Relaxed structures from a DFT study of N at the coincidence interface of Cu(111) with Ru(0001)

They can include metastable forms and reference structures, such as a clean host or a free molecule. Learned potentials proposed many of the starting structures, and made any amorphous part.

A periodic cell (Cu108N), relaxed in r2SCAN:
109
Lattice="10.727 0 0 0 10.727 0 0 0 10.727" pbc="T T T"
N 1.786 1.789 1.787
Cu 3.699 1.781 1.786
Cu 7.149 1.789 1.788
Cu 10.6 1.797 1.789
Cu 5.383 3.592 1.789
Cu 8.909 3.596 1.788
Cu 1.788 3.703 1.79
Cu 3.592 5.391 1.787
Cu 7.146 5.373 1.788
Cu 10.709 5.388 1.79
Cu 8.929 7.15 1.788
Cu 1.786 7.152 1.788
Cu 5.369 7.155 1.787
Cu 3.589 8.917 1.785
Cu 7.152 8.932 1.787
Cu 10.706 8.914 1.788
Cu 1.783 10.602 1.786
Cu 5.389 10.709 1.787
Cu 8.915 10.713 1.786
Cu 5.385 1.786 3.593
Cu 8.911 1.79 3.594
Cu 3.598 3.601 3.601
Cu 7.145 3.586 3.586
Cu 10.7 3.6 3.603
Cu 1.787 5.39 3.595
Cu 5.368 5.375 3.58
Cu 8.928 5.371 3.582
Cu 3.583 7.155 3.585
Cu 7.149 7.153 3.58
Cu 10.715 7.152 3.586
Cu 1.784 8.917 3.593
Cu 5.37 8.933 3.58
Cu 8.931 8.933 3.582
Cu 3.598 10.702 3.602
Cu 7.151 10.718 3.585
Cu 10.7 10.706 3.601
Cu 1.787 1.785 3.701
Cu 3.591 1.788 5.388
Cu 7.148 1.788 5.372
Cu 10.71 1.789 5.39
Cu 1.788 3.591 5.388
Cu 5.367 3.582 5.371
Cu 8.928 3.582 5.373
Cu 3.579 5.374 5.371
Cu 7.147 5.37 5.368
Cu 10.719 5.371 5.371
Cu 1.786 7.154 5.373
Cu 5.365 7.155 5.368
Cu 8.932 7.152 5.368
Cu 3.578 8.933 5.373
Cu 7.15 8.936 5.369
Cu 10.719 8.933 5.373
Cu 1.785 10.711 5.391
Cu 5.37 10.72 5.373
Cu 8.93 10.723 5.372
Cu 3.583 3.587 7.149
Cu 7.147 3.581 7.15
Cu 10.716 3.587 7.15
Cu 1.786 5.372 7.149
Cu 8.931 5.369 7.15
Cu 1.786 1.789 7.151
Cu 5.369 1.788 7.151
Cu 8.929 1.79 7.151
Cu 5.365 5.371 7.15
Cu 3.577 7.154 7.151
Cu 7.149 7.152 7.151
Cu 10.721 7.152 7.151
Cu 1.785 8.933 7.153
Cu 5.367 8.936 7.152
Cu 8.933 8.934 7.152
Cu 3.582 10.718 7.152
Cu 7.151 10.724 7.152
Cu 10.715 10.718 7.153
Cu 3.589 1.789 8.912
Cu 7.15 1.79 8.93
Cu 10.707 1.79 8.914
Cu 1.787 3.594 8.911
Cu 5.368 3.582 8.93
Cu 8.928 3.585 8.929
Cu 3.579 5.372 8.929
Cu 7.148 5.37 8.933
Cu 10.72 5.372 8.929
Cu 8.933 7.15 8.934
Cu 1.785 7.151 8.929
Cu 5.366 7.153 8.934
Cu 3.58 8.934 8.931
Cu 7.152 8.934 8.934
Cu 10.719 8.931 8.931
Cu 1.783 10.714 8.914
Cu 5.371 10.723 8.929
Cu 8.931 10.722 8.931
Cu 1.784 1.793 10.601
Cu 5.387 1.788 10.708
Cu 8.913 1.792 10.709
Cu 3.598 3.599 10.7
Cu 7.147 3.587 10.717
Cu 10.7 3.603 10.7
Cu 1.787 5.388 10.709
Cu 5.368 5.372 10.72
Cu 8.928 5.372 10.722
Cu 10.716 7.149 10.717
Cu 3.583 7.153 10.716
Cu 7.149 7.152 10.722
Cu 1.784 8.915 10.707
Cu 5.371 8.934 10.72
Cu 8.93 8.93 10.722
Cu 3.598 10.705 10.699
Cu 7.153 10.719 10.716
Cu 10.7 10.704 10.701

A periodic cell (Cu107N), relaxed in r2SCAN:
108
Lattice="10.727 0 0 0 10.727 0 0 0 10.727" pbc="T T T"
N 7.145 1.619 0
Cu 9.027 1.738 0.002
Cu 1.784 1.774 0.002
Cu 5.266 1.76 0.004
Cu 0.01 3.569 0.003
Cu 3.552 3.574 0.003
Cu 7.152 3.599 0.004
Cu 1.782 5.361 0.003
Cu 5.363 5.359 0.005
Cu 8.937 5.364 0.001
Cu 3.576 7.14 0.003
Cu 10.72 7.146 0.002
Cu 7.148 7.163 0.002
Cu 1.788 8.921 0.002
Cu 5.372 8.944 0.003
Cu 8.92 8.949 0
Cu 0.016 10.697 0.002
Cu 3.558 10.702 0.002
Cu 0.014 1.772 1.801
Cu 3.553 1.776 1.802
Cu 1.781 3.576 1.797
Cu 5.342 3.576 1.812
Cu 8.955 3.577 1.809
Cu 3.572 5.362 1.79
Cu 7.149 5.362 1.792
Cu 10.722 5.364 1.788
Cu 1.785 7.145 1.789
Cu 5.366 7.153 1.786
Cu 8.931 7.156 1.785
Cu 3.577 8.928 1.789
Cu 7.147 8.949 1.776
Cu 10.723 8.927 1.788
Cu 1.786 10.707 1.798
Cu 5.347 10.7 1.805
Cu 8.951 10.694 1.808
Cu 7.151 1.743 1.882
Cu 1.784 1.778 3.583
Cu 5.353 1.775 3.598
Cu 8.947 1.774 3.597
Cu 0 3.571 3.583
Cu 3.566 3.571 3.584
Cu 7.151 3.569 3.594
Cu 1.783 5.362 3.578
Cu 5.361 5.362 3.577
Cu 8.935 5.364 3.577
Cu 3.575 7.144 3.576
Cu 7.149 7.145 3.576
Cu 10.721 7.146 3.577
Cu 1.786 8.924 3.579
Cu 5.362 8.928 3.576
Cu 8.934 8.927 3.578
Cu 0.006 10.71 3.587
Cu 3.566 10.713 3.586
Cu 7.148 10.698 3.598
Cu 0.001 1.778 5.366
Cu 3.569 1.779 5.366
Cu 7.148 1.773 5.365
Cu 1.783 3.572 5.365
Cu 5.356 3.576 5.364
Cu 8.943 3.576 5.364
Cu 3.572 5.36 5.365
Cu 7.149 5.36 5.364
Cu 10.724 5.362 5.365
Cu 1.785 7.141 5.366
Cu 5.363 7.144 5.366
Cu 8.934 7.145 5.366
Cu 3.574 8.923 5.367
Cu 7.147 8.922 5.368
Cu 10.725 8.923 5.367
Cu 1.787 10.712 5.367
Cu 5.354 10.707 5.367
Cu 8.942 10.707 5.366
Cu 1.786 1.779 7.149
Cu 5.35 1.776 7.134
Cu 8.945 1.775 7.133
Cu 0.001 3.571 7.147
Cu 3.568 3.573 7.148
Cu 7.149 3.572 7.133
Cu 0.006 10.712 7.144
Cu 3.568 10.712 7.147
Cu 7.146 10.702 7.137
Cu 1.784 5.361 7.153
Cu 5.363 5.363 7.153
Cu 8.935 5.362 7.153
Cu 3.576 7.142 7.156
Cu 7.148 7.142 7.156
Cu 10.722 7.144 7.156
Cu 1.788 8.923 7.154
Cu 5.364 8.927 7.157
Cu 8.935 8.928 7.156
Cu 7.147 1.754 8.847
Cu 0.017 1.774 8.931
Cu 3.555 1.778 8.931
Cu 1.783 3.576 8.935
Cu 5.343 3.579 8.921
Cu 8.955 3.575 8.921
Cu 3.573 5.362 8.944
Cu 7.15 5.359 8.943
Cu 10.721 5.363 8.941
Cu 1.785 7.144 8.943
Cu 5.366 7.151 8.947
Cu 8.931 7.154 8.945
Cu 3.577 8.926 8.945
Cu 10.723 8.928 8.943
Cu 1.788 10.707 8.934
Cu 5.348 10.698 8.93
Cu 8.951 10.699 8.923
Cu 7.148 8.947 8.953

A periodic cell (Cu91NRu48), relaxed in r2SCAN with the first 25 atoms held:
140
Lattice="8.8487 2.1895 0 -6.3205 6.5684 0 0 0 23.3596" pbc="T T T"
Ru 1.865 1.82 19.224
Ru -0.64 2.51 19.224
Ru 6.286 2.876 19.211
Ru 3.736 3.631 19.201
Ru 1.248 4.398 19.211
Ru -1.245 5.075 19.206
Ru 5.706 5.415 19.201
Ru -3.764 5.81 19.211
Ru 3.176 6.228 19.201
Ru -6.305 6.564 19.224
Ru 0.625 6.946 19.206
Ru -1.931 7.631 19.206
Cu 0.414 1.442 21.442
Cu 3.009 1.428 21.478
Cu 5.542 1.465 21.459
Cu 1.751 3.516 21.503
Cu -0.872 3.696 21.478
Cu 6.797 3.752 21.503
Cu 0.398 5.747 21.459
Cu -4.779 5.815 21.503
Cu -2.171 5.871 21.459
Cu 1.633 7.959 21.478
Cu 4.341 3.645 21.597
Cu -3.459 3.742 21.597
Cu 2.886 5.696 21.597
Cu 1.703 0.701 0.17
Cu -2.102 2.889 0.219
Cu 0.411 2.859 0.17
Cu 2.982 2.865 0.214
Cu 5.542 2.86 0.224
Cu 8.037 2.854 0.168
Cu 1.663 5.014 0.226
Cu -3.373 5.109 0.234
Cu -0.859 5.066 0.188
Cu 0.441 7.218 0.182
Cu 2.952 7.23 0.214
Cu -2.073 7.268 0.185
Cu 4.226 5.058 0.275
Cu -0.812 2.093 2.246
Cu 1.713 2.113 2.247
Cu 6.794 2.092 2.25
Cu -5.851 6.486 2.243
Cu -0.808 6.487 2.246
Cu 4.257 2.115 2.262
Cu -2.083 4.301 2.27
Cu 0.432 4.282 2.254
Cu 2.974 4.29 2.282
Cu 5.517 4.292 2.286
Cu -3.331 6.513 2.263
Cu 1.722 6.472 2.256
Cu 4.252 6.493 2.287
Cu 0.483 1.337 4.306
Cu 3.005 1.363 4.319
Cu -3.314 3.533 4.344
Cu -0.795 3.517 4.312
Cu 1.729 3.53 4.318
Cu 4.264 3.541 4.335
Cu 6.802 3.523 4.318
Cu -4.564 5.734 4.321
Cu -2.05 5.729 4.312
Cu 0.474 5.717 4.296
Cu 3.008 5.724 4.324
Cu -0.784 7.917 4.303
Cu 1.755 7.909 4.299
Cu -0.766 4.942 6.344
Cu 0.504 7.154 6.331
Cu 1.785 0.593 6.385
Cu -2.032 2.748 6.393
Cu 0.491 2.744 6.371
Cu 3.01 2.793 6.395
Cu 5.542 2.779 6.37
Cu 8.095 2.764 6.367
Cu -3.274 4.965 6.393
Cu 1.758 4.962 6.356
Cu 4.284 4.972 6.405
Cu -2.029 7.164 6.359
Cu 3.054 7.165 6.359
Cu -0.746 6.366 8.348
Cu 4.267 2.031 8.421
Cu 6.814 2.025 8.38
Cu 0.526 4.15 8.381
Cu -1.991 4.154 8.441
Cu -5.756 6.416 8.426
Cu 1.824 6.423 8.354
Cu -0.755 1.976 8.474
Cu 1.783 2.011 8.48
Cu 3.03 4.236 8.476
Cu 5.544 4.202 8.468
Cu -3.242 6.383 8.457
Cu 4.345 6.41 8.465
Cu 0.629 5.571 10.271
Cu -0.837 7.784 10.346
Cu 1.809 7.948 10.355
Cu -0.636 3.427 10.533
Cu 6.763 3.471 10.53
Cu -1.946 5.511 10.473
Cu 3.142 5.702 10.53
Cu 3.035 1.156 10.551
Cu 0.517 1.286 10.577
Cu -3.233 3.422 10.59
Cu 4.278 3.408 10.557
Cu 1.871 3.45 10.556
Cu -4.512 5.638 10.556
N 0.596 6.969 11.653
Ru 1.47 0.365 12.815
Ru -1.02 1.123 12.834
Ru 5.847 1.524 12.838
Ru 3.366 2.211 12.828
Ru 0.804 2.902 12.814
Ru -1.718 3.662 12.826
Ru 5.284 4.019 12.835
Ru 2.744 4.679 12.831
Ru 0.158 5.403 12.788
Ru -2.394 6.23 12.834
Ru 4.606 6.558 12.832
Ru 2.167 7.289 12.803
Ru 4.414 1.093 14.927
Ru 1.882 1.821 14.941
Ru 6.311 2.92 14.949
Ru 1.245 4.381 14.916
Ru -1.281 5.105 14.917
Ru 3.149 6.191 14.941
Ru 2.515 8.741 14.931
Ru -0.649 2.552 14.961
Ru 3.784 3.647 14.968
Ru 5.673 5.465 14.962
Ru -3.81 5.829 14.962
Ru 0.626 6.924 14.976
Ru 3.358 2.174 17.094
Ru 0.832 2.916 17.093
Ru 7.786 3.265 17.123
Ru -1.692 3.64 17.097
Ru 5.254 3.993 17.115
Ru 2.722 4.739 17.131
Ru 0.195 5.463 17.086
Ru -2.319 6.191 17.098
Ru 4.631 6.555 17.112
Ru -4.853 6.922 17.097
Ru 2.1 7.288 17.111
Ru -0.436 8.012 17.093

A periodic cell (Cu91NRu48), relaxed in r2SCAN with the first 25 atoms held:
140
Lattice="8.8487 2.1895 0 -6.3205 6.5684 0 0 0 23.3596" pbc="T T T"
Ru 1.865 1.82 19.224
Ru -0.64 2.51 19.224
Ru 6.286 2.876 19.211
Ru 3.736 3.631 19.201
Ru 1.248 4.398 19.211
Ru -1.245 5.075 19.206
Ru 5.706 5.415 19.201
Ru -3.764 5.81 19.211
Ru 3.176 6.228 19.201
Ru -6.305 6.564 19.224
Ru 0.625 6.946 19.206
Ru -1.931 7.631 19.206
Cu 0.414 1.442 21.442
Cu 3.009 1.428 21.478
Cu 5.542 1.465 21.459
Cu 1.751 3.516 21.503
Cu -0.872 3.696 21.478
Cu 6.797 3.752 21.503
Cu 0.398 5.747 21.459
Cu -4.779 5.815 21.503
Cu -2.171 5.871 21.459
Cu 1.633 7.959 21.478
Cu 4.341 3.645 21.597
Cu -3.459 3.742 21.597
Cu 2.886 5.696 21.597
Cu 1.682 0.736 0.168
Cu -2.122 2.921 0.214
Cu 0.393 2.894 0.168
Cu 2.963 2.9 0.214
Cu 5.524 2.892 0.225
Cu 8.017 2.888 0.168
Cu -3.396 5.142 0.225
Cu -0.879 5.099 0.183
Cu 1.643 5.051 0.225
Cu -2.092 7.302 0.183
Cu 0.422 7.252 0.182
Cu 2.931 7.265 0.213
Cu 4.207 5.092 0.274
Cu -0.851 2.159 2.242
Cu 1.673 2.18 2.243
Cu 6.759 2.156 2.25
Cu -5.89 6.553 2.243
Cu -0.846 6.55 2.239
Cu 4.219 2.18 2.258
Cu 0.393 4.35 2.25
Cu -2.124 4.364 2.258
Cu 2.936 4.358 2.282
Cu 5.48 4.354 2.282
Cu 1.685 6.538 2.258
Cu -3.372 6.577 2.251
Cu 4.212 6.559 2.283
Cu 0.421 1.441 4.304
Cu 5.482 1.44 4.293
Cu 2.944 1.459 4.303
Cu -3.373 3.625 4.331
Cu -0.856 3.616 4.303
Cu 1.669 3.633 4.315
Cu 4.209 3.634 4.331
Cu 6.747 3.614 4.314
Cu -4.625 5.832 4.314
Cu -2.109 5.823 4.293
Cu 0.419 5.815 4.294
Cu 2.954 5.822 4.33
Cu 1.703 8.005 4.302
Cu -0.843 5.075 6.328
Cu -2.112 7.29 6.328
Cu 0.441 7.283 6.329
Cu 1.692 0.73 6.369
Cu -2.11 2.864 6.374
Cu 0.408 2.893 6.369
Cu 2.926 2.923 6.376
Cu 5.473 2.892 6.364
Cu 8.025 2.89 6.369
Cu -3.356 5.085 6.363
Cu 1.686 5.101 6.364
Cu 4.216 5.09 6.408
Cu 2.987 7.291 6.376
Cu -0.836 6.549 8.314
Cu 4.152 2.19 8.384
Cu 6.755 2.179 8.389
Cu -2.085 4.289 8.384
Cu 0.432 4.349 8.392
Cu -3.375 6.549 8.387
Cu 1.744 6.596 8.387
Cu -0.838 2.136 8.463
Cu 1.663 2.189 8.462
Cu 5.461 4.326 8.471
Cu 2.938 4.396 8.472
Cu 4.261 6.545 8.472
Cu -5.861 6.564 8.463
Cu 5.393 1.525 10.305
Cu -2.126 5.696 10.301
Cu 0.549 5.859 10.307
Cu 2.87 1.361 10.487
Cu -0.728 3.594 10.493
Cu 1.668 8.123 10.492
Cu 0.427 1.44 10.594
Cu -3.318 3.571 10.566
Cu 4.144 3.619 10.565
Cu 6.7 3.648 10.55
Cu 1.728 3.661 10.551
Cu -4.618 5.77 10.55
Cu 2.985 5.89 10.568
N -0.842 6.546 11.522
Ru 3.357 2.215 12.818
Ru 0.817 2.89 12.827
Ru 7.812 3.241 12.825
Ru -1.724 3.59 12.819
Ru 5.293 3.998 12.836
Ru 2.729 4.692 12.837
Ru 0.209 5.421 12.809
Ru -2.344 6.194 12.807
Ru 4.612 6.562 12.835
Ru -4.841 6.932 12.826
Ru 2.152 7.259 12.82
Ru -0.399 8.016 12.812
Ru 1.896 1.803 14.941
Ru -0.639 2.536 14.941
Ru -1.277 5.079 14.932
Ru 0.639 6.908 14.933
Ru -1.903 7.653 14.932
Ru 2.522 8.733 14.942
Ru 6.319 2.914 14.974
Ru 3.793 3.632 14.953
Ru 1.272 4.346 14.973
Ru 5.677 5.454 14.954
Ru -3.812 5.812 14.973
Ru 3.157 6.175 14.956
Ru 3.362 2.169 17.108
Ru 0.832 2.901 17.107
Ru 7.791 3.258 17.108
Ru -1.69 3.626 17.108
Ru 5.255 3.986 17.124
Ru 2.731 4.733 17.123
Ru 0.203 5.457 17.076
Ru -2.318 6.185 17.076
Ru 4.64 6.546 17.124
Ru -4.846 6.916 17.109
Ru 2.102 7.281 17.107
Ru -0.428 8.004 17.077

A periodic cell (Cu91NRu48), relaxed in r2SCAN with the first 25 atoms held:
140
Lattice="8.8487 2.1895 0 -6.3205 6.5684 0 0 0 23.3596" pbc="T T T"
Ru 1.865 1.82 19.224
Ru -0.64 2.51 19.224
Ru 6.286 2.876 19.211
Ru 3.736 3.631 19.201
Ru 1.248 4.398 19.211
Ru -1.245 5.075 19.206
Ru 5.706 5.415 19.201
Ru -3.764 5.81 19.211
Ru 3.176 6.228 19.201
Ru -6.305 6.564 19.224
Ru 0.625 6.946 19.206
Ru -1.931 7.631 19.206
Cu 0.414 1.442 21.442
Cu 3.009 1.428 21.478
Cu 5.542 1.465 21.459
Cu 1.751 3.516 21.503
Cu -0.872 3.696 21.478
Cu 6.797 3.752 21.503
Cu 0.398 5.747 21.459
Cu -4.779 5.815 21.503
Cu -2.171 5.871 21.459
Cu 1.633 7.959 21.478
Cu 4.341 3.645 21.597
Cu -3.459 3.742 21.597
Cu 2.886 5.696 21.597
Cu 1.728 0.69 0.168
Cu 0.436 2.85 0.17
Cu 8.061 2.845 0.164
Cu -2.078 2.882 0.216
Cu 3.005 2.855 0.211
Cu 5.566 2.852 0.218
Cu 1.685 5.004 0.226
Cu -3.349 5.098 0.234
Cu -0.834 5.058 0.19
Cu 0.463 7.209 0.181
Cu 2.975 7.219 0.213
Cu -2.048 7.258 0.184
Cu 4.25 5.049 0.271
Cu -0.767 2.077 2.242
Cu 1.762 2.093 2.243
Cu 6.84 2.077 2.243
Cu -5.805 6.469 2.237
Cu -0.762 6.467 2.249
Cu 4.304 2.098 2.256
Cu -2.036 4.284 2.271
Cu 0.478 4.263 2.256
Cu 3.019 4.272 2.276
Cu 5.562 4.275 2.277
Cu -3.283 6.493 2.26
Cu 1.764 6.454 2.254
Cu 4.296 6.474 2.283
Cu 0.552 1.315 4.298
Cu 3.083 1.331 4.313
Cu -3.25 3.508 4.335
Cu -0.727 3.494 4.317
Cu 1.799 3.499 4.312
Cu 4.331 3.516 4.324
Cu 6.868 3.504 4.308
Cu -4.5 5.706 4.31
Cu -1.981 5.701 4.321
Cu 0.539 5.686 4.301
Cu 3.068 5.695 4.317
Cu -0.715 7.891 4.297
Cu 1.818 7.884 4.288
Cu 8.182 2.737 6.342
Cu 0.592 7.113 6.324
Cu 3.131 7.123 6.34
Cu 1.882 0.56 6.359
Cu -1.948 2.727 6.386
Cu 0.585 2.721 6.375
Cu 3.114 2.75 6.382
Cu 5.632 2.75 6.354
Cu -3.195 4.929 6.388
Cu -0.677 4.905 6.369
Cu 1.841 4.908 6.356
Cu 4.366 4.94 6.392
Cu -1.922 7.124 6.37
Cu 6.915 1.983 8.341
Cu 1.917 6.332 8.338
Cu -0.653 1.95 8.439
Cu 1.917 1.978 8.445
Cu 4.406 1.977 8.427
Cu 0.632 4.122 8.443
Cu 5.644 4.172 8.443
Cu -3.112 6.346 8.441
Cu -0.606 6.313 8.391
Cu -5.639 6.365 8.367
Cu -1.891 4.128 8.46
Cu 3.148 4.176 8.471
Cu 4.436 6.368 8.454
Cu 1.876 7.772 10.23
Cu 0.693 1.272 10.431
Cu 0.815 5.581 10.434
Cu -0.635 7.689 10.398
Cu 3.217 1.11 10.539
Cu 4.395 3.33 10.545
Cu 6.833 3.391 10.458
Cu -1.717 5.483 10.524
Cu -4.256 5.569 10.51
Cu 3.275 5.656 10.537
Cu -3.108 3.371 10.584
Cu -0.535 3.373 10.554
Cu 1.986 3.385 10.565
N 8.811 2.199 11.726
Ru 3.344 2.214 12.819
Ru 0.818 2.948 12.836
Ru 7.736 3.342 12.843
Ru -1.721 3.661 12.828
Ru 5.278 4.024 12.828
Ru 2.69 4.705 12.819
Ru 0.15 5.464 12.831
Ru -2.367 6.239 12.827
Ru 4.626 6.525 12.827
Ru -4.784 6.945 12.799
Ru 2.059 7.192 12.785
Ru 5.843 1.472 12.857
Ru 4.395 1.1 14.941
Ru 1.868 1.819 14.936
Ru 6.303 2.919 14.945
Ru 3.771 3.653 14.943
Ru 1.239 4.38 14.948
Ru -1.296 5.102 14.94
Ru -3.823 5.829 14.937
Ru 3.139 6.203 14.927
Ru 0.613 6.932 14.905
Ru -0.658 2.554 14.959
Ru 5.666 5.467 14.979
Ru 2.512 8.746 15.004
Ru 3.351 2.179 17.092
Ru 0.827 2.914 17.123
Ru 7.777 3.268 17.12
Ru -1.696 3.637 17.102
Ru 5.246 3.993 17.114
Ru 2.72 4.745 17.104
Ru 0.191 5.475 17.072
Ru -2.328 6.195 17.074
Ru 4.627 6.556 17.136
Ru -4.85 6.922 17.112
Ru 2.09 7.282 17.111
Ru -0.439 8.009 17.102

A periodic cell (Cu91NRu48), relaxed in r2SCAN with the first 25 atoms held:
140
Lattice="8.8487 2.1895 0 -6.3205 6.5684 0 0 0 23.3596" pbc="T T T"
Ru 1.865 1.82 19.224
Ru -0.64 2.51 19.224
Ru 6.286 2.876 19.211
Ru 3.736 3.631 19.201
Ru 1.248 4.398 19.211
Ru -1.245 5.075 19.206
Ru 5.706 5.415 19.201
Ru -3.764 5.81 19.211
Ru 3.176 6.228 19.201
Ru -6.305 6.564 19.224
Ru 0.625 6.946 19.206
Ru -1.931 7.631 19.206
Cu 0.414 1.442 21.442
Cu 3.009 1.428 21.478
Cu 5.542 1.465 21.459
Cu 1.751 3.516 21.503
Cu -0.872 3.696 21.478
Cu 6.797 3.752 21.503
Cu 0.398 5.747 21.459
Cu -4.779 5.815 21.503
Cu -2.171 5.871 21.459
Cu 1.633 7.959 21.478
Cu 4.341 3.645 21.597
Cu -3.459 3.742 21.597
Cu 2.886 5.696 21.597
Cu 1.682 0.675 0.169
Cu 0.39 2.833 0.167
Cu 2.962 2.838 0.211
Cu 5.52 2.833 0.224
Cu 8.015 2.829 0.167
Cu -2.124 2.864 0.218
Cu -0.88 5.042 0.184
Cu 1.643 4.989 0.22
Cu -3.394 5.084 0.233
Cu -2.093 7.242 0.185
Cu 0.421 7.194 0.18
Cu 2.932 7.206 0.21
Cu 4.207 5.033 0.271
Cu -0.854 2.044 2.245
Cu 1.671 2.062 2.24
Cu 0.391 4.235 2.245
Cu -5.893 6.436 2.241
Cu -0.848 6.44 2.243
Cu 1.682 6.426 2.25
Cu 6.753 2.045 2.252
Cu 4.215 2.064 2.26
Cu 2.936 4.241 2.272
Cu 5.477 4.241 2.283
Cu -2.121 4.253 2.265
Cu 4.213 6.446 2.28
Cu -3.372 6.462 2.258
Cu 0.418 1.259 4.303
Cu 2.94 1.282 4.31
Cu -0.854 3.448 4.305
Cu 1.668 3.457 4.3
Cu 4.205 3.464 4.327
Cu 6.741 3.454 4.326
Cu -4.624 5.659 4.316
Cu -2.106 5.661 4.305
Cu 0.416 5.651 4.287
Cu 2.951 5.653 4.309
Cu 5.48 5.652 4.33
Cu -0.846 7.85 4.303
Cu 1.693 7.838 4.3
Cu -0.835 4.856 6.333
Cu 1.684 4.864 6.327
Cu 0.42 7.067 6.33
Cu 1.691 0.483 6.384
Cu 0.41 2.642 6.352
Cu -2.107 2.666 6.397
Cu 2.928 2.679 6.365
Cu 5.463 2.688 6.388
Cu 8.005 2.662 6.381
Cu -3.338 4.879 6.377
Cu 4.218 4.876 6.373
Cu -2.114 7.077 6.354
Cu 2.974 7.067 6.351
Cu 0.44 4.026 8.348
Cu -0.872 6.276 8.336
Cu 1.706 6.296 8.329
Cu 4.169 1.916 8.439
Cu 6.699 1.895 8.422
Cu -2.062 4.059 8.445
Cu 2.952 4.085 8.388
Cu 4.284 6.311 8.402
Cu -0.859 1.856 8.47
Cu 1.674 1.872 8.459
Cu 5.462 4.097 8.479
Cu -5.886 6.274 8.451
Cu -3.351 6.284 8.461
Cu 0.362 5.468 10.222
Cu 3.109 5.541 10.324
Cu -0.975 7.618 10.434
Cu 1.595 7.768 10.425
Cu -0.74 3.26 10.524
Cu 1.784 3.286 10.48
Cu -2.077 5.388 10.502
Cu -4.625 5.535 10.542
Cu 0.405 1.128 10.572
Cu 2.919 1.058 10.579
Cu 4.203 3.297 10.564
Cu 6.661 3.28 10.565
Cu 5.543 5.484 10.584
N 1.669 5.956 11.535
Ru 1.475 0.364 12.823
Ru -1.022 1.096 12.841
Ru 5.902 1.514 12.829
Ru 3.369 2.213 12.832
Ru 0.804 2.878 12.797
Ru -1.712 3.686 12.832
Ru 5.278 4.023 12.834
Ru -4.186 4.386 12.828
Ru 2.737 4.72 12.762
Ru 0.183 5.477 12.804
Ru -2.332 6.253 12.835
Ru 2.131 7.31 12.87
Ru 4.425 1.103 14.927
Ru 1.893 1.837 14.939
Ru -0.642 2.564 14.948
Ru 1.255 4.376 14.927
Ru -3.801 5.84 14.943
Ru 0.627 6.942 14.943
Ru 0.005 0.028 15
Ru 6.321 2.928 14.95
Ru 3.793 3.654 14.97
Ru -1.285 5.11 14.955
Ru 5.678 5.469 14.961
Ru 3.17 6.199 14.961
Ru 3.361 2.18 17.102
Ru 0.834 2.918 17.106
Ru 7.782 3.276 17.119
Ru -1.687 3.641 17.108
Ru 5.256 3.999 17.124
Ru 2.728 4.74 17.109
Ru 0.199 5.471 17.076
Ru -2.316 6.2 17.086
Ru 4.641 6.56 17.123
Ru -4.838 6.927 17.11
Ru 2.104 7.295 17.102
Ru -0.432 8.018 17.09
